Relaxed structures: I4/mcm Pt3Ge(211) on P63/mmc NiSb(10-10)

2 cells of Pt3Ge(211) on 5 of NiSb(10-10), with [1-31] along [2-423]; the film is strained by +1.7% and −4.8% in the plane and +2.8% along its normal. The learned potential PET-MAD placed the film on the substrate, for up to three pairs of terminations. DFT then relaxed up to 6 Å on each side of the interface, with the rest of the substrate held and the rest of the film rigid, and the same atoms of each slab alone.

The interface (20 Ge, 40 Ni, 60 Pt and 40 Sb atoms), relaxed in r2SCAN+rVV10:
160
Lattice="-7.8296 5.1015 0 -3.9148 -10.203 0 0 0 38.4" pbc="T T F"
Sb -3.914 -8.929 6.917
Sb -7.828 -3.827 6.917
Sb -3.914 -3.827 6.917
Sb -7.828 1.274 6.917
Sb -3.914 1.274 6.917
Ni -5.872 -7.685 8.076
Ni -9.788 -5.072 8.078
Ni -5.873 -5.072 8.078
Ni -1.959 -5.072 8.078
Ni -9.787 -2.583 8.076
Ni -5.872 -2.583 8.076
Ni -1.957 -2.583 8.076
Ni -5.873 0.03 8.078
Ni -1.959 0.03 8.078
Ni -5.872 2.518 8.076
Sb -7.83 -6.378 9.001
Sb -3.916 -6.378 9.001
Sb -7.83 -1.276 9.001
Sb -3.916 -1.276 9.001
Sb -7.83 3.825 9.001
Sb -9.787 -3.826 10.277
Sb -5.872 -3.826 10.277
Sb -1.958 -3.826 10.277
Sb -5.872 1.275 10.277
Sb -1.958 1.275 10.277
Ni -7.829 -7.644 11.351
Ni -3.914 -7.644 11.351
Ni -7.83 -5.109 11.35
Ni -3.915 -5.109 11.35
Ni -7.829 -2.543 11.351
Ni -3.914 -2.543 11.351
Ni -7.83 -0.008 11.35
Ni -3.915 -0.008 11.35
Ni -7.829 2.559 11.351
Ni -7.83 5.094 11.35
Sb -5.872 -6.377 12.471
Sb -9.787 -1.275 12.471
Sb -5.872 -1.275 12.471
Sb -1.957 -1.275 12.471
Sb -5.872 3.826 12.471
Sb -3.915 -8.928 13.601
Sb -7.83 -3.826 13.601
Sb -3.915 -3.826 13.601
Sb -7.83 1.275 13.601
Sb -3.915 1.275 13.601
Ni -5.867 -7.636 14.704
Ni -9.777 -5.095 14.73
Ni -5.857 -5.104 14.735
Ni -1.953 -2.578 14.725
Ni -9.794 -2.548 14.745
Ni -5.888 -0.031 14.713
Ni -1.974 -0.007 14.699
Ni -5.856 2.544 14.706
Ni -5.872 -2.565 14.754
Ni -9.79 -0.023 14.752
Sb -7.836 3.817 15.746
Sb -7.822 -6.326 15.85
Sb -3.9 -1.309 15.841
Sb -3.926 -6.393 15.92
Sb -7.823 -1.274 15.889
Sb -5.864 -8.873 16.952
Sb -5.834 -3.89 17.021
Sb -1.964 -3.917 17.029
Sb -9.758 -3.821 17.021
Sb -5.878 1.209 16.953
Ni -7.872 -7.611 17.945
Ni -0.027 -0.004 17.933
Ni -7.834 2.506 17.909
Ni -3.848 0.007 18.014
Ni -3.92 -7.688 18.132
Ni -7.731 -2.564 18.1
Ni -3.886 -2.599 18.09
Ni -3.957 -5.161 18.171
Ni -7.825 -0.038 18.232
Ni -7.779 -5.055 18.31
Sb -5.959 3.825 18.888
Sb -1.907 -1.347 18.997
Sb -5.757 -1.245 19.081
Sb -9.804 -1.409 19.192
Sb -5.924 -6.375 19.434
Pt -3.068 1.423 20.064
Ge -7.51 -3.408 20.326
Pt -4.345 -8.1 20.782
Pt -3.621 -5.36 20.893
Pt -2.871 -2.81 20.926
Pt -8.727 -5.47 20.99
Pt -6.781 0.153 21.004
Ge -5.201 2.097 21.041
Pt -1.455 -0.388 21.305
Pt -5.528 -2.282 21.454
Pt -9.544 -2.627 21.567
Ge -9.169 0.223 21.84
Pt -6.192 -4.962 21.924
Pt -7.987 2.36 21.922
Ge -10.901 -4.813 22.012
Pt -4.168 0.092 22.182
Ge -4.665 -6.672 22.939
Pt -7.598 -1.642 23.127
Ge -2.68 -1.678 23.203
Pt -5.669 3.366 23.177
Pt -5.752 -8.817 23.332
Pt -3.921 -3.83 23.288
Pt -8.458 -4.298 23.509
Pt -6.5 0.8 23.657
Pt -2.423 -6.047 23.785
Pt -0.446 -0.919 23.944
Pt -6.934 -6.482 24.238
Ge -6.206 -3.619 24.263
Pt -5.046 -1.45 24.29
Ge -4.16 1.534 24.293
Pt -11.001 -3.573 24.357
Pt -9.079 1.522 24.455
Pt -4.622 -5.433 25.462
Pt -2.692 -0.29 25.481
Ge -9.478 -5.293 25.601
Pt -8.693 -2.424 25.61
Ge -7.541 -0.26 25.637
Pt -6.682 2.719 25.693
Pt -5.469 -8.013 25.971
Pt -3.512 -2.912 25.971
Pt -7.17 -4.6 26.325
Pt -5.212 0.501 26.325
Ge -3.116 -7.366 26.637
Pt -2.063 -5.165 26.648
Ge -1.159 -2.264 26.637
Pt -0.106 -0.064 26.648
Pt -8.033 -7.173 26.803
Pt -6.076 -2.071 26.803
Pt -9.414 -4.124 27.868
Pt -7.457 0.978 27.868
Pt -5.659 -6.109 28.003
Ge -4.42 -3.907 28.038
Pt -3.701 -1.008 28.003
Ge -2.463 1.194 28.038
Pt -8.441 -1.62 28.49
Pt -6.484 3.481 28.49
Pt -4.022 -8.296 28.69
Pt -2.064 -3.195 28.69
Pt -6.719 -3.686 28.925
Pt -4.762 1.416 28.925
Ge -8.008 -5.925 29.082
Ge -6.05 -0.824 29.082
Pt -3.105 -5.741 29.158
Pt -1.148 -0.64 29.158
Pt -6.349 -7.7 30.248
Pt -4.392 -2.598 30.248
Pt -10.631 -4.891 30.574
Pt -8.674 0.21 30.574
Pt -5.301 -5.191 30.806
Ge -9.189 -2.412 30.822
Pt -3.344 -0.09 30.806
Ge -7.232 2.689 30.822
Pt -8.792 -7.013 31.143
Pt -6.835 -1.912 31.143
Pt -3.741 -7.42 31.233
Pt -7.954 -4.495 31.17
Pt -1.784 -2.318 31.233
Pt -5.996 0.606 31.17
Ge -3.115 -4.441 31.488
Ge -1.158 0.661 31.488

The strained slab of I4/mcm Pt3Ge(211) alone (20 Ge and 60 Pt atoms), relaxed in r2SCAN+rVV10:
80
Lattice="-7.8296 5.1015 0 -3.9148 -10.203 0 0 0 24" pbc="T T F"
Ge -7.568 -3.023 6.642
Ge -5.611 2.079 6.642
Pt -4.703 -8.174 6.927
Pt -8.918 -5.204 6.908
Pt -2.746 -3.073 6.927
Pt -6.96 -0.102 6.909
Pt -3.89 -5.675 7.026
Pt -1.933 -0.574 7.026
Ge -11.299 -5.141 7.324
Ge -9.341 -0.04 7.324
Pt -7.305 -7.408 7.363
Pt -5.348 -2.306 7.363
Pt -9.846 -2.642 7.567
Pt -7.889 2.459 7.567
Pt -6.293 -4.876 7.828
Pt -4.335 0.225 7.827
Pt -7.57 -1.779 9.01
Pt -5.613 3.323 9.01
Ge -4.59 -6.775 9.088
Ge -2.632 -1.674 9.088
Pt -3.952 -3.871 9.216
Pt -1.994 1.23 9.216
Pt -8.571 -4.326 9.463
Pt -6.614 0.776 9.463
Pt -10.073 -0.836 9.669
Pt -8.116 4.265 9.669
Pt -6.927 -6.499 10.085
Ge -6.221 -3.609 10.127
Pt -4.97 -1.397 10.085
Ge -4.263 1.493 10.126
Pt -11.026 -3.467 10.246
Pt -9.069 1.634 10.246
Pt -4.587 -5.454 11.362
Pt -2.63 -0.352 11.362
Ge -9.484 -5.348 11.493
Pt -8.628 -2.431 11.517
Ge -7.527 -0.246 11.493
Pt -6.671 2.67 11.517
Pt -5.445 -8.032 11.821
Pt -3.488 -2.93 11.821
Pt -7.146 -4.619 12.174
Pt -5.189 0.483 12.174
Ge -3.092 -7.384 12.487
Pt -2.039 -5.184 12.497
Ge -1.135 -2.283 12.487
Pt -0.082 -0.082 12.497
Pt -8.009 -7.191 12.652
Pt -6.052 -2.09 12.652
Pt -9.39 -4.143 13.717
Pt -7.433 0.959 13.717
Pt -5.635 -6.128 13.852
Ge -4.396 -3.926 13.887
Pt -3.677 -1.026 13.852
Ge -2.439 1.176 13.887
Pt -8.417 -1.639 14.339
Pt -6.46 3.463 14.339
Pt -3.998 -8.315 14.539
Pt -2.041 -3.213 14.539
Pt -6.695 -3.704 14.775
Pt -4.738 1.398 14.775
Ge -7.984 -5.944 14.931
Ge -6.027 -0.842 14.931
Pt -3.081 -5.76 15.007
Pt -1.124 -0.658 15.007
Pt -6.325 -7.718 16.098
Pt -4.368 -2.617 16.098
Pt -10.607 -4.91 16.424
Pt -8.65 0.192 16.424
Pt -5.278 -5.21 16.656
Ge -9.165 -2.431 16.672
Pt -3.32 -0.108 16.656
Ge -7.208 2.671 16.672
Pt -8.769 -7.032 16.993
Pt -7.93 -4.514 17.019
Pt -6.811 -1.93 16.993
Pt -5.973 0.588 17.019
Pt -3.717 -7.438 17.083
Pt -1.76 -2.336 17.083
Ge -3.091 -4.459 17.338
Ge -1.134 0.642 17.338
